Relaxed surfaces of MgNNi3 (Pm-3m)

Miller indices refer to the conventional cell with roughly a = 3.8 Å. A slab's termination, or an adsorbate's site, needn't be the most stable one. Unless it was free, the lattice is the bulk crystal's, which may come from another functional.

A (100) slab (4 Mg, 4 N and 12 Ni atoms), relaxed in r2SCAN with the first 10 atoms held:
20
Lattice="3.7771 0 0 0 3.7771 0 0 0 27.5397" pbc="T T F"
Mg 0 0 10.937
Ni 1.889 1.889 10.937
Ni 1.889 0 12.826
Ni 0 1.889 12.826
N 1.889 1.889 12.826
Mg 0 0 14.714
Ni 1.889 1.889 14.714
Ni 1.889 0 16.603
Ni 0 1.889 16.603
N 1.889 1.889 16.603
Mg 0 0 6.93
Ni 1.889 1.889 7.27
Ni 1.889 0 9.037
Ni 0 1.889 9.037
N 1.889 1.889 9.06
Mg 0 0 18.493
Ni 1.889 1.889 18.506
Ni 1.889 0 20.319
Ni 0 1.889 20.319
N 1.889 1.889 20.397

A (111) slab (12 Mg, 12 N and 36 Ni atoms), relaxed in r2SCAN:
60
Lattice="5.3416 0 0 0 9.2518 0 0 0 27.4041" pbc="T T F"
N 0 9.15 7.728
Mg 0 3.294 7.882
Mg 2.671 7.711 8.064
Ni 1.261 1.007 8.255
Ni 4.081 1.007 8.255
Ni 0 7.52 8.276
Ni 2.671 3.261 8.37
Ni 1.456 5.354 8.442
Ni 3.885 5.354 8.442
N 2.671 1.659 9.268
N 0 6.046 9.333
Mg 0 9.236 10.325
Ni 2.671 0.045 10.377
Ni 1.325 2.291 10.464
Ni 4.016 2.291 10.464
Ni 0 4.622 10.531
Mg 2.671 4.617 10.526
Ni 1.312 6.954 10.461
Ni 4.029 6.954 10.461
N 2.671 7.739 11.478
N 0 3.066 11.556
Ni 1.311 8.476 12.546
Ni 4.031 8.476 12.546
Ni 0 1.495 12.566
Mg 2.671 1.55 12.608
Ni 1.331 3.873 12.644
Ni 4.011 3.873 12.644
Ni 2.671 6.188 12.612
Mg 0 6.166 12.653
N 2.671 4.652 13.722
N 0 9.225 13.682
Ni 1.34 0.753 14.761
Ni 4.002 0.753 14.761
Mg 0 3.076 14.796
Ni 2.671 3.131 14.838
Ni 0 7.69 14.792
Mg 2.671 7.712 14.751
Ni 1.36 5.402 14.858
Ni 3.982 5.402 14.858
N 2.671 1.559 15.848
N 0 6.138 15.926
Mg 0 0.009 16.878
Ni 2.671 0.003 16.873
Ni 1.346 2.335 16.94
Ni 3.996 2.335 16.94
Ni 1.358 6.923 16.943
Ni 3.983 6.923 16.943
Ni 0 4.581 17.027
Mg 2.671 4.642 17.079
N 0 2.967 18.136
N 2.671 7.832 18.071
Ni 0 1.365 19.034
Ni 1.214 8.523 18.962
Ni 4.127 8.523 18.962
Ni 1.41 3.619 19.149
Ni 3.932 3.619 19.149
Ni 2.671 6.358 19.128
Mg 0 6.167 19.34
Mg 2.671 1.332 19.522
N 2.671 4.728 19.676

A (211) slab (7 Mg, 7 N and 21 Ni atoms), relaxed in r2SCAN with the first 12 atoms held:
35
Lattice="5.3416 0 0 0 6.542 0 0 0 25.1138" pbc="T T F"
Ni 1.335 4.361 11.015
Ni 4.006 4.361 11.015
Ni 0 0 11.786
Mg 2.671 0 11.786
N 2.671 3.271 11.786
Ni 1.335 2.181 12.557
Ni 4.006 2.181 12.557
N 0 1.09 13.328
Mg 0 4.361 13.328
Ni 2.671 4.361 13.328
Ni 1.335 0 14.099
Ni 4.006 0 14.099
Ni 2.671 0.205 7.239
Mg 0 6.465 7.155
Ni 1.225 2.171 8.122
Ni 4.117 2.171 8.122
Mg 2.671 4.36 8.29
N 2.671 1.167 8.698
Ni 0 4.253 8.754
Ni 1.37 6.466 9.475
Ni 3.971 6.466 9.475
N 0 5.42 10.224
Mg 0 2.143 10.304
Ni 2.671 2.125 10.305
Mg 2.671 2.235 14.844
Ni 0 2.186 14.86
N 2.671 5.424 14.892
Ni 1.276 4.466 15.66
Ni 4.066 4.466 15.66
Ni 2.671 0.118 16.361
N 0 3.364 16.403
Mg 0 6.494 16.604
Ni 1.234 2.156 17.021
Ni 4.108 2.156 17.021
N 2.671 1.4 17.579

A (110) slab (12 Mg, 12 N and 36 Ni atoms), relaxed in r2SCAN:
60
Lattice="5.3416 0 0 0 7.5541 0 0 0 30.3447" pbc="T T F"
Ni 1.254 5.666 7.381
Ni 4.087 5.666 7.381
Mg 0 0.09 8.321
Mg 0 3.688 8.321
N 2.671 5.666 8.464
Ni 2.671 0.061 8.565
N 2.671 1.889 8.604
Ni 2.671 3.716 8.565
Ni 1.268 1.889 9.764
Ni 4.073 1.889 9.764
Ni 1.397 5.666 9.903
Ni 3.945 5.666 9.903
Ni 0 0.008 11.117
Ni 0 3.769 11.117
N 0 5.666 11.146
Mg 2.671 0.066 11.182
N 0 1.889 11.192
Mg 2.671 3.711 11.182
Ni 1.379 5.666 12.437
Ni 3.963 5.666 12.437
Ni 1.292 1.889 12.565
Ni 4.049 1.889 12.565
Ni 2.671 0 13.849
Mg 0 3.826 13.824
Ni 2.671 3.777 13.849
N 2.671 5.666 13.824
Mg 0 7.505 13.824
N 2.671 1.889 13.85
Ni 1.299 1.889 15.154
Ni 4.043 1.889 15.154
Ni 1.372 5.666 15.191
Ni 3.97 5.666 15.191
Ni 0 0 16.495
Mg 2.671 0.049 16.52
N 0 1.889 16.521
Mg 2.671 3.728 16.52
Ni 0 3.777 16.495
N 0 5.666 16.494
Ni 1.378 5.666 17.779
Ni 3.963 5.666 17.779
Ni 1.292 1.889 17.907
Ni 4.049 1.889 17.907
N 2.671 1.889 19.199
Mg 0 3.843 19.162
Ni 2.671 3.785 19.228
N 2.671 5.666 19.153
Mg 0 7.488 19.162
Ni 2.671 7.546 19.228
Ni 1.274 1.889 20.442
Ni 4.068 1.889 20.442
Ni 1.402 5.666 20.581
Ni 3.939 5.666 20.581
N 0 5.666 21.741
Ni 0 3.838 21.779
Ni 0 7.493 21.779
N 0 1.889 21.881
Mg 2.671 3.867 22.023
Mg 2.671 7.465 22.023
Ni 1.417 1.889 22.964
Ni 3.925 1.889 22.964
